Relaxed structures: Al3Zn on amorphous Al2O3

The learned potential PET-MAD made the oxide and the electrode by melting and quenching. DFT then relaxed the atoms toward forces of 0.1 eV/Å.

A periodic stack of oxide and electrode (Al114O87Zn19), relaxed in r2SCAN:
220
Lattice="10.5 0 0 0 10.5 0 0 0 28.3776" pbc="T T T"
Al 2.487 5.807 0.034
O 8.901 2.004 0.331
O 0.851 6.344 0.31
O 4.452 9.818 0.444
Al 1.611 2.625 0.469
O 9.084 5.393 0.454
O 6.431 6.178 0.546
O 8.814 7.904 0.456
Al 8.473 9.712 0.61
O 3.41 2.172 0.716
Al 4.712 0.949 0.828
O 0.258 3.634 1.07
O 1.861 9.043 1.109
Al 5.152 5.205 1.311
O 1.095 1.099 1.422
Al 7.407 7.344 1.38
O 3.528 5.859 1.577
O 6.953 8.985 1.61
Al 10.471 5.268 1.673
O 8.564 0.198 2.119
Al 9.041 1.911 2.103
O 5.769 1.056 2.233
O 7.756 3.032 2.675
O 5.701 4.458 2.801
Al 2.111 9.139 2.817
O 1.124 5.937 2.881
Al 6.905 10.216 2.888
O 7.307 6.584 2.97
Al 1.107 0.966 3.183
Al 7.625 4.755 3.248
O 9.375 5.151 3.186
Al 2.819 6.069 3.183
O 2.83 0.166 3.381
O 10.266 2.137 3.367
Al 6.304 2.259 3.436
O 0.524 9.738 3.442
O 2.859 7.799 3.738
O 6.124 9.054 4.143
O 7.219 0.923 4.27
O 3.229 4.766 4.272
Al 0.041 5.883 4.305
Al 6.574 7.354 4.348
Al 5.045 4.542 4.623
O 5.137 2.749 4.691
O 5.261 6.333 4.864
O 1.557 1.676 4.963
Al 0.167 2.778 4.979
O 7.177 4.48 4.961
Al 2.79 0.458 5.148
O 0.068 7.425 5.072
Al 0.216 9.146 5.061
O 0.678 4.478 5.228
Al 2.85 8.034 5.559
O 7.7 7.442 5.698
O 1.89 9.491 5.741
O 4.428 0.494 5.765
O 9.193 2.396 5.846
Al 5.523 9.618 5.752
O 9.372 10.005 5.82
Al 8.03 0.923 5.853
Al 2.399 4.74 5.963
Al 7.915 3.571 6.274
O 2.76 6.476 6.27
O 4.461 8.321 6.275
Al 5.116 2.081 6.407
O 4.457 4.584 6.51
Al 4.642 6.47 6.607
Al 8.314 8.856 6.635
O 7.002 10.02 6.618
O 6.89 2.188 6.655
Al 7.78 6.428 7.181
O 8.467 4.835 7.364
O 6.105 6.433 7.653
O 8.789 7.724 7.879
Al 3.83 3.933 8.156
Zn 1.281 3.994 8.418
Zn 4.501 1.676 8.918
Al 9.259 4.534 9.056
Al 5.693 6.139 9.418
Zn 3.126 6.156 9.434
Zn 7.134 2.101 9.574
Al 9.768 2.07 9.6
Al 9.467 7.838 9.6
Zn 1.864 1.865 9.707
Zn 1.702 8.137 9.731
Zn 3.078 10.249 9.743
Al 8.267 10.328 9.942
Al 0.409 10.229 10.036
Zn 0.597 5.94 10.057
Zn 5.725 10.366 10.145
Zn 5.394 3.747 10.208
Al 4.34 8.172 10.389
Al 2.544 4.143 10.759
Al 7.073 7.98 10.842
Al 7.573 5.025 11.032
Al 4.008 1.876 11.584
Al 10.375 3.782 11.847
Zn 1.822 0.459 12.315
Al 9.206 1.016 12.288
Zn 9.177 6.933 12.536
Al 1.28 6.329 12.634
Al 4.031 6.33 12.665
Al 6.392 1.03 12.838
Al 5.413 4.011 12.827
Zn 0.094 9.134 12.81
Al 5.351 8.939 12.878
Al 8.054 3.394 13.24
Al 2.487 3.806 13.365
Al 2.654 8.636 13.401
Al 6.743 6.494 13.453
Al 7.98 9.244 13.546
Al 0.53 1.875 14.123
Al 3.531 1.169 14.19
Al 10.044 4.989 14.403
Zn 9.82 7.95 15.076
Al 6.033 2.63 15.182
Al 4.619 7.912 15.386
Al 2.607 5.828 15.482
Al 8.764 2.291 15.627
Al 5.83 10.415 15.557
Al 5.437 5.303 15.734
Zn 3.378 3.286 15.887
Zn 8.001 6.111 15.99
Al 10.021 10.413 16.03
Al 1.823 8.488 16.126
Al 0.694 3.53 16.367
Al 7.721 8.783 16.507
Al 2.039 0.858 16.63
Al 0.226 6.269 16.783
Al 7 3.793 17.489
Al 4.871 1.824 17.611
Al 4.063 9.555 17.627
Al 4.391 6.769 17.903
Al 7.534 0.714 17.953
Zn 9.375 2.498 18.125
Al 2.488 3.065 18.602
Al 7.165 6.801 18.584
Zn 0.371 4.514 18.822
Al 10.325 10.201 18.882
Zn 1.931 8.421 19.005
Al 4.843 4.293 19.066
Al 2.378 5.879 19.3
Al 10.044 7.222 19.273
Al 8.517 4.595 19.448
Al 2.554 0.446 19.518
Al 7.856 9.182 19.597
Al 5.402 0.582 19.794
Al 5.023 8.369 19.915
Al 0.36 2.015 20.174
O 5.101 4.42 20.953
O 2.418 5.633 21.128
O 8.197 4.077 21.218
O 9.996 7.048 21.16
O 6.004 1.303 21.39
Al 6.703 4.861 21.659
O 7.987 9.114 21.662
O 7.06 6.551 21.846
Al 0.927 6.279 21.857
Al 3.716 4.856 21.999
Al 9.701 3.434 22.089
Al 8.576 7.482 22.115
Al 6.842 10.352 22.164
Al 5.598 7.621 22.447
O 0.332 4.778 22.673
Al 6.14 2.302 22.868
O 4.314 6.271 22.969
O 5.488 9.445 22.979
O 1.505 7.263 23.221
O 3.002 3.832 23.31
O 6.202 4.114 23.291
O 7.382 1.059 23.383
O 9.207 3.012 23.696
O 9.131 7.159 23.776
O 4.843 1.68 23.914
Al 1.307 4.265 24.056
O 6.402 7.217 24.111
Al 4.553 10.336 24.133
Al 2.947 6.64 24.215
O 2.86 0.331 24.442
Al 3.122 2.275 24.426
Al 5.788 5.568 24.468
Al 8.436 1.801 24.599
Al 0.217 7.12 24.683
O 1.422 2.684 24.806
O 1.505 5.747 25.039
O 3.387 8.232 25.052
Al 7.934 7.174 25.189
O 0.504 8.884 25.216
O 4.274 5.835 25.391
Al 2.148 9.508 25.396
O 9.704 0.9 25.488
O 8.068 8.973 25.678
O 5.369 10.403 25.702
O 7.173 2.015 25.845
Al 5.446 1.659 25.94
O 7.011 5.619 25.85
O 3.966 2.645 25.989
Al 0.309 2.229 26.091
Al 9.642 9.716 26.087
O 9.579 6.874 26.193
Al 4.415 7.326 26.297
O 9.954 3.604 26.584
Al 6.598 9.473 26.591
O 5.872 7.959 26.866
O 2.237 9.749 27.116
O 1.218 1.591 27.424
Al 6.625 5.1 27.488
Al 7.387 1.892 27.708
Al 3.934 3.179 27.686
O 3.308 7.21 27.668
O 7.406 0.021 27.76
O 5.524 1.819 27.797
O 9.997 9.872 27.838
O 7.484 3.681 27.853
Al 9.806 6.747 27.92
O 2.415 4.115 27.954
O 4.989 4.526 28.038
Al 9.281 3.711 28.162
Al 3.16 8.86 28.332
Al 1.077 10.499 28.362

A periodic stack of oxide and electrode (Al114O87Zn19), relaxed in r2SCAN:
220
Lattice="10.5 0 0 0 10.5 0 0 0 27.7095" pbc="T T T"
O 9.638 0.644 0.148
O 7.024 2.406 0.271
O 2.314 1.738 0.367
O 6.657 7.472 0.395
O 2.054 9.765 0.613
Al 2.005 7.792 0.827
Al 8.026 1.051 0.872
Al 0.169 9.833 0.907
O 4.953 3.523 1.015
Al 6.71 4.178 1.01
O 3.874 7.849 1.043
O 0.082 3.077 1.112
Al 1.232 4.617 1.28
O 2.023 6.242 1.748
O 0.417 8.22 1.718
Al 2.238 0.729 1.764
O 10.151 5.325 1.88
Al 6.993 7.199 2.135
Al 9.458 3.75 2.245
O 6.262 5.609 2.158
O 0.639 0.402 2.438
Al 3.925 3.237 2.393
O 7.734 3.777 2.396
O 8.306 0.742 2.528
O 2.388 4.015 2.514
Al 10.316 6.871 2.684
O 3.501 1.511 2.835
Al 4.209 8.022 2.76
O 8.563 7.295 2.979
O 5.937 8.384 2.985
Al 9.763 1.041 3.393
Al 2.373 5.564 3.481
O 3.482 9.408 3.633
O 9.826 2.807 3.675
Al 6.639 4.591 3.687
O 4.876 3.915 3.768
O 3.836 6.612 3.816
O 0.922 6.426 4.043
Al 4.041 0.567 4.201
O 5.802 0.442 4.547
Al 6.205 9.213 4.57
O 8.974 5.277 4.697
O 6.592 6.168 4.702
Al 8.297 6.899 4.8
O 7.202 3.291 4.905
O 9.664 0.384 5.02
Al 8.967 3.616 5.023
O 2.362 4.317 5.016
Al 4.987 6.629 5.23
O 7.687 8.688 5.216
Al 4.039 3.909 5.363
Al 3.225 8.979 5.489
Al 6.405 1.866 5.565
O 9.775 7.662 5.628
O 4.934 8.369 5.561
O 3.225 0.229 5.748
Al 0.805 6.827 5.777
Al 9.246 9.323 5.783
O 4.675 2.35 5.886
O 2.108 7.892 6.054
O 10.11 2.951 6.194
Al 1.196 3.804 6.305
O 4.503 5.33 6.292
O 7.652 1.418 6.709
Al 9.517 1.3 6.756
O 0.76 5.428 6.902
Al 3.588 1.407 7.097
O 2.222 2.619 7.115
O 9.717 10.062 7.271
Al 4.495 5.547 8.119
Al 7.383 1.636 8.587
Al 0.444 5.709 8.72
Al 1.742 2.039 8.902
Al 9.466 9.966 9.032
Zn 4.601 8.678 9.114
Al 4.907 0.892 9.249
Zn 9.726 2.077 9.245
Zn 5.887 3.707 9.274
Al 8.473 4.455 9.345
Al 6.399 6.747 9.279
Zn 2.775 7.004 9.259
Al 6.947 9.529 9.388
Al 2.415 10.004 9.401
Al 8.855 7.324 9.575
Zn 0.671 8.149 9.67
Al 3.166 4.208 9.923
Al 0.527 3.753 10.627
Zn 0.404 0.425 10.91
Al 4.447 2.264 11.492
Al 4.477 7.178 11.455
Al 6.721 4.993 11.558
Al 1.649 6.178 11.616
Al 8.593 2.554 11.672
Al 6.978 8.417 11.83
Al 6.517 0.619 11.862
Zn 9.392 5.409 12.037
Zn 2.605 0.644 12.17
Al 9.759 8.015 12.283
Al 1.86 8.789 12.382
Zn 9.007 0.026 12.58
Al 3.903 4.679 12.589
Zn 0.423 2.01 12.942
Al 4.561 9.466 12.964
Al 6.325 2.99 13.386
Al 1.237 4.549 13.719
Al 6.12 6.599 13.697
Al 3.066 2.421 13.99
Al 3.193 7.049 13.962
Zn 9.136 3.54 14.121
Al 9.343 6.318 14.499
Al 7.903 8.788 14.483
Al 1.51 0.013 14.706
Al 6.569 0.61 14.863
Zn 9.413 0.406 15.241
Al 7.16 4.841 15.475
Al 5.367 8.641 15.566
Zn 10.373 8.577 15.567
Al 3.954 0.487 15.791
Al 0.606 2.446 15.795
Al 5.114 2.976 15.914
Zn 1.106 6.283 15.899
Zn 2.676 4.192 16.039
Al 4.657 5.906 16.003
Al 8.143 2.425 16.243
Al 2.59 8.524 16.33
Al 7.881 7.28 16.842
Al 9.529 4.877 17.06
Zn 8.714 9.645 17.839
Al 2.092 0.414 17.897
Zn 6.825 0.762 18.1
Al 10.012 1.337 18.173
Al 10.353 7.731 18.18
Al 4.549 9.762 18.216
Al 2.017 3.014 18.336
Al 6.361 5.514 18.279
Al 4.205 7.121 18.515
Al 1.671 5.737 18.583
Al 4.61 2.019 18.662
Al 7.676 3.237 18.8
Zn 6.652 8.355 18.881
Zn 4.069 4.555 18.998
Al 2.056 8.581 19.215
Al 8.713 5.992 19.409
Al 10.264 3.766 19.474
Al 3.18 0.27 20.542
O 4.563 1.691 20.628
O 7.347 8.505 20.802
O 7.376 0.702 20.915
O 1.969 9.424 20.861
Al 8.69 2.014 21.143
O 9.808 0.581 21.22
O 10.089 3.252 21.2
O 4.492 4.279 21.159
O 2.199 1.569 21.438
Al 8.42 9.78 21.353
Al 5.754 0.699 21.52
Al 7.36 6.859 21.535
O 4.538 9.884 21.478
Al 3.578 2.863 21.617
Al 0.563 9.986 21.708
O 9.924 8.648 21.844
O 5.441 6.975 21.858
Al 1.015 2.75 22.025
O 2.166 4.055 22.232
O 7.089 5.028 22.224
Al 5.354 5.262 22.23
Al 4.575 8.4 22.4
O 8.292 2.352 22.946
O 5.988 1.236 23.143
O 7.928 7.271 23.246
O 8.154 9.858 23.194
Al 8.055 4.079 23.334
O 3.876 2.684 23.427
Al 9.254 8.405 23.44
O 3.118 8.371 23.48
O 0.896 10.281 23.475
O 0.57 2.502 23.716
Al 3.133 4.255 23.689
O 4.63 5.184 23.886
O 5.486 8.846 23.871
Al 7.63 0.909 23.981
O 9.473 4.8 24.118
Al 1.62 8.865 24.24
Al 4.981 1.773 24.527
O 0.142 7.922 24.513
Al 6.83 7.929 24.457
Al 0.265 1.024 24.608
Al 0.374 3.972 24.661
O 7.206 4.117 24.906
O 1.962 4.815 24.893
Al 4.039 9.247 24.909
O 3.886 0.518 25.138
O 9.137 0.61 25.137
O 6.473 0.904 25.444
Al 5.605 4.895 25.426
O 6.381 6.575 25.521
O 7.972 8.517 25.702
O 2.393 9.262 25.753
O 4.951 3.181 25.86
O 1.26 1.297 26.008
Al 8.648 4.539 25.958
O 10.088 3.446 26.177
Al 0.025 7.452 26.235
O 9.28 6.243 26.414
O 5.01 8.816 26.386
Al 2.531 5.471 26.492
Al 8.808 10.002 26.535
O 4.25 5.874 26.64
Al 2.734 0.423 26.694
Al 5.884 10.331 26.728
Al 7.644 6.858 26.761
O 1.589 6.943 26.929
O 10.12 8.906 27.095
Al 0.831 2.553 27.302
O 7.401 4.993 27.302
Al 5.304 2.379 27.408
O 1.833 4.198 27.405
Al 4.964 7.363 27.391
O 4.63 0.762 27.558
O 7.359 10.186 27.646

A periodic stack of oxide and electrode (Al114O87Zn19), relaxed in r2SCAN:
220
Lattice="10.5 0 0 0 10.5 0 0 0 28.5287" pbc="T T T"
O 8.248 8.659 0.102
O 0.499 0.885 0.323
O 5.952 0.286 0.355
O 5.614 7.665 0.42
O 8.147 2.104 0.509
Al 6.357 6.119 0.675
Al 6.545 9.117 0.672
Al 9.332 7.455 0.83
Al 9.671 1.623 1.197
Al 1.973 1.642 1.346
Al 3.324 6.263 1.309
O 4.869 5.248 1.391
Al 1.874 8.99 1.486
O 7.885 6.622 1.636
Al 6.978 1.107 1.784
O 0.362 7.952 1.754
O 2.97 2.987 2.052
O 5.863 2.4 2.182
O 3.112 7.875 2.238
O 2.196 0.075 2.27
Al 4.668 3.608 2.316
O 2.047 5.471 2.346
O 6.851 9.762 2.313
O 0.456 2.281 2.37
O 8.745 1.008 2.596
Al 0.938 6.7 2.994
O 9.902 5.924 3.32
Al 8.152 6.264 3.294
Al 2.267 3.872 3.452
Al 9.978 1.5 3.73
O 4.016 4.362 3.843
O 7.79 4.66 3.945
Al 2.174 0.436 4.013
Al 6.801 9.223 3.975
Al 3.497 8.054 4.084
O 7.948 7.75 4.216
O 5.344 8.21 4.247
O 1.598 7.594 4.357
O 0.461 0.216 4.503
O 2.53 2.096 4.488
Al 9.728 4.607 4.53
O 1.084 4.544 4.71
O 3.241 9.758 4.744
O 9.675 2.826 4.796
O 7.034 0.137 4.943
Al 4.255 5.077 5.422
O 3.747 6.779 5.414
O 5.337 2.505 5.559
Al 7.301 4.516 5.681
Al 3.665 2.352 5.843
O 5.892 5.568 5.892
O 8.827 5.611 5.924
Al 8.471 7.397 5.916
Al 5.403 7.455 5.922
Al 6.635 1.438 6.029
Al 1.135 7.621 6.08
O 9.952 8.307 6.076
Al 0.055 10.01 6.155
O 7.718 2.924 6.416
O 3.161 4.01 6.365
Al 1.456 4.51 6.481
Al 9.437 2.441 6.559
O 6.996 8.012 6.635
Al 3.305 9.828 6.585
O 1.631 9.239 6.689
O 9.667 0.778 6.822
O 4.696 8.834 6.943
O 3.415 1.04 7.012
O 1.307 6.179 7.045
O 0.138 3.568 7.201
O 6.52 0.553 7.586
Al 6.256 9.273 7.796
Al 3.606 1.356 8.878
Al 1.389 6.133 8.99
Al 10.463 3.777 9.094
Al 6.637 1.172 9.344
Zn 6.484 5.711 9.469
Al 4.002 5.969 9.455
Zn 2.483 3.678 9.627
Zn 7.782 3.695 9.697
Al 9.123 6.113 9.691
Al 5.125 3.382 9.805
Zn 2.494 9.822 9.841
Al 1.116 1.377 9.941
Al 7.003 8.127 9.931
Al 0.404 8.375 9.87
Zn 9.155 1.793 9.985
Al 8.884 9.896 10.109
Al 4.965 9.84 10.47
Al 2.777 7.683 11.162
Al 3.47 4.745 11.906
Al 5.444 6.922 11.867
Al 0.582 6.093 11.96
Al 1.259 3.095 12.088
Al 2.77 0.704 12.244
Al 6.607 4.344 12.163
Zn 4.856 2.409 12.272
Al 8.346 6.746 12.289
Al 9.13 3.571 12.405
Zn 9.965 8.88 12.407
Al 7.165 9.6 12.406
Zn 9.389 0.856 12.618
Al 4.394 9.061 13.235
Al 7.126 1.76 13.46
Al 2.572 6.617 13.81
Al 1.611 9.25 13.839
Zn 1.002 1.381 14.207
Al 2.998 3.199 14.181
Al 4.99 5.23 14.189
Zn 4.703 1.016 14.328
Zn 0.469 4.502 14.343
Al 6.666 7.538 14.272
Zn 8.263 5.171 14.415
Al 10.223 7.231 14.438
Al 8.56 9.388 15.107
Zn 9.189 1.329 15.357
Al 3.929 9.613 16.017
Al 6.588 0.847 16.117
Zn 5.068 3.375 16.13
Zn 2.541 4.972 16.193
Zn 4.341 7.047 16.175
Al 7.827 3.296 16.286
Al 1.739 7.699 16.251
Al 3.027 1.606 16.375
Al 0.808 10.263 16.384
Al 0.392 2.876 16.501
Al 6.772 5.796 16.484
Al 6.503 8.705 16.728
Al 10.327 5.639 16.752
Al 8.889 9.992 17.804
Al 8.478 7.236 18.217
Al 4.042 5.481 18.413
Al 4.573 0.206 18.498
Zn 0.384 8.211 18.539
Zn 6.296 4.158 18.619
Zn 1.69 1.632 18.7
Al 4.087 2.794 18.736
Al 6.928 1.636 18.842
Al 8.892 3.998 18.78
Al 1.469 4.273 18.877
Al 4.317 8.104 18.914
Al 9.711 1.5 19.337
Al 6.767 9.148 19.397
Al 2.187 9.71 19.533
Al 6.447 6.415 19.748
Al 2.183 6.761 19.902
Al 10.069 6.009 19.988
O 9.395 1.032 21.177
Al 7.902 2.293 21.395
O 2.11 9.912 21.436
Al 8.233 10.016 21.358
O 9.926 9.219 21.485
O 6.602 6.279 21.59
O 9.354 6.254 21.695
O 2.705 6.73 21.734
Al 0.463 0.13 21.941
O 6.677 3.649 21.883
O 4.468 1.558 21.964
Al 3.109 8.526 22.026
O 1.106 1.96 22.061
Al 7.91 5.05 22.149
O 4.893 9.029 22.105
O 7.109 0.774 22.156
O 9.032 3.537 22.203
O 3.364 3.8 22.282
Al 6.258 7.848 22.35
Al 2.81 2.042 22.393
Al 5.101 3.205 22.397
Al 9.401 7.881 22.427
Al 5.476 0.203 22.535
O 7.805 8.631 22.657
Al 2.555 5.309 22.818
Al 0.103 3.207 22.858
O 0.84 4.853 23.207
O 0.533 10.276 23.703
O 2.775 8.31 23.786
O 8.214 5.67 23.883
O 10.414 7.577 23.87
O 5.76 7.406 24.042
O 2.756 1.537 24.098
Al 10.06 5.855 24.1
O 5.179 3.041 24.158
O 5.19 0.18 24.261
O 3.539 5.625 24.329
O 0.078 2.585 24.508
Al 4.037 7.337 24.622
Al 1.168 8.714 24.673
Al 1.197 1.012 24.82
Al 4.307 1.66 25.013
Al 6.966 6.424 24.993
Al 4.602 4.368 25.211
O 10.276 5.3 25.767
O 5.858 5.369 25.757
Al 5.31 9.752 25.795
O 1.76 10.008 25.815
O 3.6 3.169 26.023
Al 10.474 3.394 26.124
O 1.55 7.366 26.067
O 4.187 8.31 26.124
O 8.135 6.999 26.231
O 6.864 9.414 26.353
O 4.491 0.651 26.506
O 1.025 1.768 26.534
O 9.887 9.564 26.719
Al 8.365 8.764 26.82
O 8.881 3.638 26.888
Al 8.792 5.509 27.071
Al 2.389 2.777 27.176
Al 1.071 5.979 27.164
Al 2.737 8.121 27.158
O 1.307 4.167 27.277
Al 0.805 10.405 27.317
O 5.845 2.799 27.614
Al 7.44 3.284 27.918
Al 4.914 1.422 28.025
O 10.028 6.328 28.143
O 7.378 5.078 28.195
O 2.599 6.596 28.221
O 2.014 9.282 28.292
O 3.115 1.778 28.434

A periodic stack of oxide and electrode (Al114O87Zn19), relaxed in r2SCAN:
220
Lattice="10.5 0 0 0 10.5 0 0 0 28.0963" pbc="T T T"
O 9.069 5.386 0.091
O 8.432 10.469 0.242
O 8.119 2.571 0.321
Al 5.055 4.77 0.562
Al 7.822 6.609 0.677
O 5.41 2.967 0.751
O 6.049 6.172 0.754
O 3.325 5.018 0.996
O 4.732 0.306 1.078
O 3.95 8.125 1.099
Al 2.331 7.173 1.219
Al 0.945 1.75 1.325
Al 3.092 9.774 1.269
O 0.815 5.993 1.356
Al 7.019 2.791 1.624
O 7.19 8.19 1.622
O 1.806 3.168 1.794
Al 8.677 0.343 1.926
Al 5.49 7.678 1.941
O 1.65 8.747 1.916
O 2.312 0.76 1.968
O 8.545 6.313 2.347
O 7.124 1.123 2.429
O 10.036 1.459 2.36
Al 2.279 4.764 2.526
O 9.413 9.404 2.612
Al 5.531 0.38 2.656
O 6.854 4.125 2.666
Al 10.219 5.892 2.765
O 2.734 6.491 2.885
Al 8.38 8.027 2.953
Al 2.92 2.141 3.077
O 5.421 9.209 3.136
O 5.372 6.633 3.447
Al 0.621 8.834 3.378
O 3.483 3.814 3.5
O 4.489 1.366 3.679
O 0.743 4.801 3.699
O 10.108 7.364 3.824
Al 6.627 5.361 3.852
Al 0.039 1.219 4.035
O 1.621 1.946 4.295
Al 3.554 6.941 4.373
O 7.635 8.056 4.599
O 0.525 10.112 4.568
O 2.061 8.131 4.841
Al 6.001 8.792 4.775
O 9.021 1.04 4.908
O 8.063 5.453 5.043
Al 4.06 4.173 5.136
O 5.708 4.683 5.231
Al 1.208 4.917 5.42
O 2.942 5.543 5.417
Al 9.014 6.984 5.439
O 6.17 10.455 5.425
Al 4.884 1.344 5.498
O 4.496 8.129 5.47
Al 7.569 1.02 5.92
O 6.456 2.358 5.915
O 3.356 0.33 6.014
Al 2.146 1.821 6.021
O 3.751 2.694 5.995
Al 3.125 9.116 6.03
O 0.152 6.148 6.1
Al 9.939 10.304 6.107
Al 7.185 4.091 6.19
Al 0.913 7.716 6.227
O 9.836 8.496 6.235
O 1.192 3.462 6.373
O 0.594 1.092 6.751
O 8.733 3.252 6.912
O 8.505 0.183 7.158
O 2.059 8.475 7.308
Al 10.409 2.701 7.36
Al 6.823 5.858 8.293
Al 8.278 3.62 8.715
Al 8.402 0.006 8.948
Al 1.961 8.323 9.13
Zn 7.32 8.152 9.162
Zn 5.329 4.116 9.336
Zn 4.762 8.103 9.278
Zn 5.787 10.259 9.452
Zn 2.773 3.895 9.588
Zn 6.856 1.91 9.683
Zn 9.827 8.3 9.684
Zn 4.336 1.915 9.779
Al 0.239 3.478 9.832
Zn 0.907 6.099 9.907
Al 0.378 0.249 10.031
Al 8.864 5.86 10.073
Al 3.49 6.201 10.105
Al 3.245 10.211 10.215
Al 6.15 6.153 10.914
Al 2.114 2.046 11.285
Al 8.838 2.374 11.366
Al 6.044 3.24 11.783
Al 7.8 8.282 11.793
Al 6.895 0.385 12.084
Al 0.037 8.844 12.149
Al 4.719 8.756 12.093
Al 2.222 7.261 12.43
Al 0.409 4.836 12.479
Al 3.216 4.495 12.599
Al 8.118 4.934 12.641
Zn 10.48 0.832 12.825
Al 4.379 1.222 12.756
Al 2.336 10.017 13.024
Zn 5.527 5.181 13.529
Al 9.54 7 13.834
Zn 9.634 2.951 13.851
Al 2.022 2.32 14.047
Al 6.316 8.042 14.076
Al 8.708 9.757 14.127
Al 6.847 2.275 14.179
Al 3.496 8.161 14.796
Al 1.527 6.123 14.918
Zn 7.454 5.829 15.114
Al 4.422 1.991 15.482
Al 6.272 10.38 15.54
Al 10.387 0.966 15.673
Al 0.534 8.572 15.741
Zn 2.438 10.426 15.718
Al 3.221 4.364 15.921
Zn 5.814 4.128 16.02
Al 8.388 3.394 16.088
Al 0.627 3.641 16.056
Al 9.69 5.929 16.421
Al 5.391 7.031 16.433
Al 8.097 8.234 16.378
Zn 4.243 0.44 17.572
Al 8.231 0.487 17.573
Al 2.196 6.618 17.69
Al 1.782 1.486 17.777
Al 6.306 2.365 18.102
Al 6.13 9.331 18.154
Al 10.282 8.01 18.314
Al 9.719 2.726 18.516
Zn 7.719 4.549 18.54
Al 4.823 4.896 18.517
Al 2.232 9.256 18.487
Al 2.104 4.048 18.591
Al 10.285 5.331 18.996
Al 6.876 6.913 18.968
Zn 4.287 7.577 19.013
Al 10.459 0.173 19.24
Al 3.962 2.328 19.376
Zn 8.288 9.068 19.516
Al 4.437 10.124 20.09
O 9.858 5.749 20.685
Al 10.201 7.485 20.987
O 0.296 0.31 21.078
Al 7.04 10.448 21.222
Al 1.611 9.669 21.526
O 1.376 7.895 21.601
O 3.317 10.26 21.599
O 8.005 1.492 21.713
Al 3.997 1.517 21.945
Al 9.771 1.417 21.977
Al 9.596 4.64 21.999
O 10.461 3.05 22.133
O 7.837 4.245 22.063
O 5.331 2.772 22.159
O 9.239 8.015 22.299
O 6.488 6.989 22.445
Al 7.025 2.774 22.493
O 2.925 2.86 22.627
O 1.083 5.416 22.563
Al 2.281 6.813 22.798
Al 1.464 3.715 22.879
O 3.67 5.539 22.932
O 3.763 7.967 22.989
Al 7.714 8.186 23.024
Al 4.382 3.93 23.132
O 7.246 9.877 23.119
Al 7.488 5.655 23.294
O 1.68 9.986 23.341
Al 4.973 6.708 23.421
Al 3.453 9.621 23.543
O 9.243 5.415 23.567
O 4.382 0.655 23.653
O 9.697 0.754 23.673
O 5.974 4.848 23.756
Al 8.011 0.533 24.246
O 6.921 1.938 24.168
Al 0.286 5.719 24.399
Al 0.629 0.157 24.531
O 1.495 7.069 24.502
O 7.681 7.284 24.542
O 1.055 4.053 24.552
Al 5.224 1.692 24.797
O 4.532 3.289 24.834
O 5.128 6.617 25.263
O 3.395 9.059 25.308
O 1.284 1.558 25.441
Al 5.372 4.801 25.547
Al 0.591 3.141 25.929
Al 1.867 8.146 25.899
O 8.266 0.208 25.969
O 10.053 5.691 26.015
Al 6.728 7.141 26.002
O 0.85 9.645 25.975
O 9.345 2.975 26.211
O 7.031 5.153 26.247
O 5.071 0.909 26.413
Al 8.679 4.636 26.632
O 6.034 8.9 26.592
Al 4.458 9.674 26.554
Al 1.687 0.606 26.91
O 4.393 4.517 27.014
Al 7.694 9.401 27.16
Al 8.932 1.481 27.319
O 1.208 4.197 27.256
O 7.997 7.644 27.265
O 1.679 7.163 27.427
O 2.931 2.13 27.589
O 2.942 10.007 27.577
Al 0.353 5.81 27.654
Al 2.834 3.906 27.755
O 0.299 1.279 27.851
Al 4.577 1.629 27.995
